Relaxed surfaces of Ac2GaN3 (C2/c)

Miller indices refer to the conventional cell with roughly a = 5.9 Å, b = 11.4 Å, c = 12.5 Å, beta = 87.5°. A slab's termination, or an adsorbate's site, needn't be the most stable one. Unless it was free, the lattice is the bulk crystal's, which may come from another functional.

A (010) slab (16 Ac, 8 Ga and 24 N atoms), relaxed in r2SCAN:
48
Lattice="5.8559 0 0 0.6637 12.3662 0 0 0 26.0728" pbc="T T F"
Ac 1.57 1.83 7.994
Ac 4.617 4.353 7.994
N 3.939 1.654 8.323
N 2.248 4.529 8.323
Ac 1.774 7.084 8.97
Ac 5.078 11.466 8.97
N 5 6.493 9.132
N 1.852 12.056 9.132
N 3.426 9.275 9.352
N 0.166 3.092 10.003
Ga 4.388 2.018 10.215
Ga 1.8 4.165 10.215
Ga 4.749 8.189 10.162
Ga 2.102 10.36 10.162
N 0.498 9.275 10.342
N 4.489 0.331 11.23
N 1.699 5.852 11.23
N 3.094 3.092 11.269
Ac 1.49 0.882 11.416
Ac 4.698 5.301 11.416
N 4.43 7.783 12.194
N 2.422 10.766 12.194
Ac 1.847 8.094 12.472
Ac 5.004 10.455 12.472
Ac 4.443 1.911 13.601
Ac 1.744 4.272 13.601
N 1.17 1.6 13.878
N 5.018 4.583 13.878
Ac 4.75 7.065 14.657
Ac 2.102 11.484 14.657
N 1.893 6.514 14.843
N 0.498 9.275 14.804
N 4.959 12.035 14.843
N 3.094 3.092 15.731
Ga 1.489 2.006 15.911
Ga 4.698 4.177 15.911
Ga 1.792 8.201 15.858
Ga 5.06 10.349 15.858
N 3.426 9.275 16.069
N 0.166 3.092 16.721
N 1.74 0.31 16.941
N 4.448 5.873 16.941
Ac 4.37 0.901 17.103
Ac 1.818 5.283 17.103
N 1.343 7.837 17.749
N 5.508 10.712 17.749
Ac 4.83 8.013 18.079
Ac 2.021 10.536 18.079

A (010) slab (16 Ac, 8 Ga and 24 N atoms), relaxed in r2SCAN:
48
Lattice="5.8559 0 0 0.6637 12.3662 0 0 0 27.1197" pbc="T T F"
N 0.166 3.092 8.005
Ga 4.507 2.101 8.211
Ga 1.681 4.082 8.211
N 3.094 3.092 8.97
N 4.598 0.439 9.061
Ac 1.487 0.77 9.087
Ac 4.701 5.413 9.087
N 1.59 5.744 9.061
N 4.373 7.783 10.017
N 2.479 10.767 10.017
Ac 1.94 8.049 10.1
Ac 4.911 10.501 10.1
Ac 4.451 1.854 11.337
Ac 1.737 4.329 11.337
N 1.191 1.556 11.497
N 4.997 4.627 11.497
N 1.999 6.656 12.386
Ac 4.752 7.168 12.389
Ac 2.099 11.381 12.389
N 4.852 11.893 12.386
N 0.498 9.275 12.744
N 3.094 3.092 13.394
Ga 1.505 1.995 13.509
Ga 4.683 4.188 13.509
Ga 1.837 8.178 13.611
Ga 5.015 10.371 13.611
N 3.426 9.275 13.726
N 0.166 3.092 14.375
N 1.668 0.473 14.733
Ac 4.42 0.985 14.731
Ac 1.768 5.198 14.731
N 4.52 5.71 14.733
N 1.523 7.739 15.623
N 5.329 10.81 15.623
Ac 4.783 8.037 15.782
Ac 2.069 10.512 15.782
Ac 1.609 1.866 17.019
Ac 4.579 4.318 17.019
N 4.041 1.6 17.103
N 2.147 4.583 17.103
Ac 1.819 6.953 18.033
Ac 5.032 11.596 18.033
N 4.93 6.622 18.059
N 3.426 9.275 18.15
N 1.921 11.928 18.059
Ga 4.838 8.284 18.908
Ga 2.013 10.265 18.908
N 0.498 9.275 19.115

A (101) slab (32 Ac, 16 Ga and 48 N atoms), relaxed in r2SCAN with the first 48 atoms held:
96
Lattice="11.2736 0 0 0 13.4119 0 0 0 25.4809" pbc="T T F"
Ga 5.63 6.439 10.6
Ac 8.956 6.593 10.629
Ga 0.006 13.145 10.6
Ac 7.955 13.299 10.629
Ac 4.465 0.753 11.043
Ac 1.171 7.459 11.043
N 10.157 1.306 11.051
N 3.691 6.678 11.065
N 6.753 8.012 11.051
N 1.946 13.384 11.065
N 6.678 4.958 11.391
N 11.25 4.958 11.391
N 5.66 11.664 11.391
N 10.233 11.664 11.391
N 6.753 1.904 11.73
Ac 1.171 2.458 11.738
N 3.691 3.238 11.716
N 10.157 8.61 11.73
Ac 4.465 9.164 11.738
N 1.946 9.944 11.716
Ac 8.956 3.324 12.152
Ga 5.63 3.478 12.182
Ac 7.955 10.03 12.152
Ga 0.006 10.184 12.182
Ga 11.267 5.305 13.299
Ac 3.319 5.459 13.329
Ga 5.643 12.011 13.299
Ac 2.318 12.165 13.329
Ac 6.808 6.325 13.743
Ac 10.102 13.031 13.743
N 4.52 0.173 13.751
N 9.327 5.545 13.765
N 1.117 6.879 13.751
N 7.583 12.251 13.765
N 1.041 3.825 14.09
N 5.614 3.825 14.09
N 0.023 10.531 14.09
N 4.596 10.531 14.09
N 1.117 0.771 14.43
Ac 6.808 1.325 14.438
N 9.327 2.105 14.416
N 4.52 7.477 14.43
Ac 10.102 8.031 14.438
N 7.583 8.811 14.416
Ac 3.319 2.19 14.851
Ga 11.267 2.344 14.881
Ac 2.318 8.896 14.851
Ga 5.643 9.05 14.881
Ac 2.302 0.938 8.206
Ga 5.715 0.898 8.207
Ac 3.335 7.644 8.206
Ga 11.196 7.604 8.207
N 7.533 1.282 8.495
Ac 10.021 1.827 8.452
N 9.377 7.988 8.495
Ac 6.889 8.533 8.452
N 4.509 2.363 8.59
N 5.451 6.195 8.648
N 1.128 9.069 8.59
N 0.186 12.901 8.648
N 0.988 6.097 8.702
N 4.649 12.803 8.702
Ac 6.868 3.816 8.973
Ac 10.042 10.522 8.973
N 1.137 2.893 9.094
N 4.5 9.599 9.094
N 9.339 4.134 9.225
N 7.571 10.84 9.225
Ga 11.253 4.559 9.431
Ga 5.657 11.265 9.431
Ac 3.292 4.352 9.466
Ac 2.344 11.058 9.466
Ga 5.617 4.224 16.05
Ac 8.929 4.432 16.015
Ga 0.02 10.93 16.05
Ac 7.981 11.138 16.015
N 3.702 4.649 16.255
N 1.935 11.355 16.255
N 6.774 5.891 16.387
N 10.137 12.596 16.387
Ac 1.231 4.967 16.508
Ac 4.405 11.673 16.508
N 11.088 2.588 16.833
N 6.625 2.686 16.779
N 5.822 9.294 16.833
N 10.285 9.392 16.779
N 10.146 6.42 16.891
N 6.765 13.126 16.891
Ac 1.252 0.25 17.028
N 3.74 0.796 16.986
Ac 4.385 6.956 17.028
N 1.897 7.502 16.986
Ac 8.972 1.139 17.275
Ga 5.559 1.18 17.274
Ac 7.938 7.845 17.275
Ga 0.078 7.886 17.274

A (111) slab (24 Ac, 12 Ga and 36 N atoms), relaxed in r2SCAN:
72
Lattice="6.3519 0 0 -2.3933 13.1967 0 0 0 29.5511" pbc="T T F"
Ac 4.081 7.301 7.894
Ga 1.494 4.92 8.194
N 0.146 6.212 8.264
Ac 6.13 0.943 8.418
N 0.742 3.203 8.4
N -0.752 9.13 8.629
N 2.152 0.132 8.769
Ac 0.958 10.886 8.76
N 3.21 5.19 9.074
Ga 0.538 7.811 9.281
N 2.364 8.497 9.485
Ac 2.715 2.426 9.713
N 3.527 12.108 10.046
Ac -0.788 4.614 10.207
Ga -0.947 12.644 10.475
N 5.158 2.015 10.586
Ac 4.263 9.674 10.722
N -0.143 7.29 11.098
N 0.182 11.133 11.069
Ac 2.326 6.169 11.406
N 1.837 0.925 11.734
Ac 2.049 12.937 11.845
Ga 0.287 2.163 11.912
N 1.234 3.905 11.886
Ga -1.058 6.857 12.747
Ac 1.064 9.27 12.711
N 4.352 5.108 12.803
N 3.751 8.107 12.985
Ac 3.21 2.855 13.355
N 2.963 11.089 13.389
N 5.825 1.744 13.622
Ac -1.269 12.662 13.847
N 0.507 6.925 14.055
Ga 4.076 9.655 14.163
Ac -0.047 4.327 14.428
N -0.386 10.254 14.547
N 3.246 0.632 15.004
Ac 2.906 6.559 15.123
Ga 5.136 1.231 15.388
N 2.353 3.962 15.496
Ac 1.735 11.421 15.704
N 3.386 9.142 15.929
Ac -0.35 8.031 16.197
N 3.855 12.994 16.162
N 5.461 2.78 16.566
N 4.86 5.778 16.748
Ac 1.795 1.616 16.84
Ga 3.918 4.029 16.805
Ga 2.573 8.724 17.639
N 1.626 6.981 17.665
Ac -1.582 11.146 17.707
N 1.023 9.961 17.817
Ac 0.534 4.717 18.146
N 3.003 3.596 18.453
N 0.285 12.95 18.482
Ac 4.949 1.212 18.829
N 4.054 8.871 18.965
Ga 1.413 11.439 19.076
Ac 3.647 6.273 19.344
N 3.291 11.975 19.505
Ac 0.145 8.461 19.839
N 0.496 2.389 20.066
Ga 2.321 3.076 20.27
N -0.35 5.697 20.477
Ac 1.901 0 20.791
N 0.708 10.755 20.782
N 3.612 1.756 20.922
Ac 3.082 9.943 21.133
N 2.118 7.683 21.152
N 2.714 4.674 21.287
Ga 1.366 5.967 21.357
Ac 5.131 3.585 21.657

A (100) slab (32 Ac, 16 Ga and 48 N atoms), relaxed in r2SCAN with the first 44 atoms held:
96
Lattice="11.2736 0 0 0 12.384 0 0 0 27.4949" pbc="T T F"
N 7.583 1.847 11.867
N 3.691 8.039 11.867
N 10.157 6.01 12.11
N 1.117 12.202 12.11
Ac 10.102 1.154 12.226
Ac 2.318 2.114 12.221
Ga 5.643 2.265 12.181
Ac 1.171 7.346 12.226
Ac 8.956 8.306 12.221
Ga 5.63 8.457 12.181
Ac 7.955 4.549 12.35
Ac 4.465 5.508 12.345
Ac 3.319 10.741 12.35
Ac 6.808 11.7 12.345
Ga 0.006 4.397 12.39
Ga 11.267 10.589 12.39
N 4.52 0.653 12.461
N 6.753 6.845 12.461
N 1.946 4.816 12.704
N 9.327 11.008 12.704
N 5.66 3.41 13.747
N 10.233 3.41 13.747
N 1.041 9.602 13.747
N 5.614 9.602 13.747
N 1.946 2.004 14.791
N 9.327 8.196 14.791
N 4.52 6.167 15.034
N 6.753 12.359 15.034
Ac 7.955 2.271 15.145
Ga 0.006 2.422 15.105
Ac 3.319 8.463 15.145
Ga 11.267 8.614 15.105
Ac 4.465 1.311 15.15
Ac 6.808 7.503 15.15
Ga 5.643 4.554 15.314
Ac 2.318 4.706 15.274
Ac 10.102 5.665 15.268
Ga 5.63 10.746 15.314
Ac 8.956 10.898 15.274
Ac 1.171 11.857 15.268
N 10.157 0.81 15.385
N 1.117 7.001 15.385
N 7.583 4.973 15.628
N 3.691 11.165 15.628
N 10.016 3.094 8.214
N 5.364 8.86 8.288
Ac 8.064 1.946 9.123
N 9.247 8.018 9.116
N 1.937 1.644 9.203
Ga 11.242 2.102 9.233
Ac 6.836 7.302 9.23
N 6.649 12.022 9.246
Ac 9.985 5.191 9.306
Ac 3.294 8.197 9.259
Ac 4.387 0.864 9.403
Ga 5.58 10.368 9.387
Ac 2.261 4.374 9.488
N 4.424 5.856 9.505
N 1.014 6.638 9.473
Ga 11.054 8.094 9.484
Ac 8.745 10.616 9.458
Ac 1.105 11.662 9.53
N 10.124 0.412 9.716
Ga 5.601 4.405 9.689
N 7.46 4.526 9.754
N 3.646 10.943 9.884
N 4.584 3.154 10.726
N 0.196 9.465 10.745
N 0.132 3.278 10.853
N 6.789 9.469 10.888
N 4.484 3.543 16.606
N 11.142 9.734 16.642
N 11.078 3.546 16.75
N 6.69 9.858 16.769
N 7.627 2.068 17.611
N 3.813 8.486 17.741
N 1.15 0.216 17.779
Ga 5.672 8.606 17.806
Ac 10.168 1.35 17.965
Ac 2.528 2.395 18.037
Ga 0.219 4.918 18.011
N 10.259 6.374 18.022
N 6.85 7.155 17.99
Ac 9.013 8.638 18.007
Ga 5.693 2.644 18.108
Ac 6.887 12.148 18.092
N 4.624 0.99 18.249
Ac 7.979 4.815 18.235
Ac 1.288 7.821 18.189
Ac 4.438 5.709 18.265
Ga 0.032 10.91 18.262
N 9.337 11.368 18.292
N 2.027 4.994 18.379
Ac 3.209 11.066 18.372
N 5.91 4.152 19.207
N 1.258 9.918 19.281
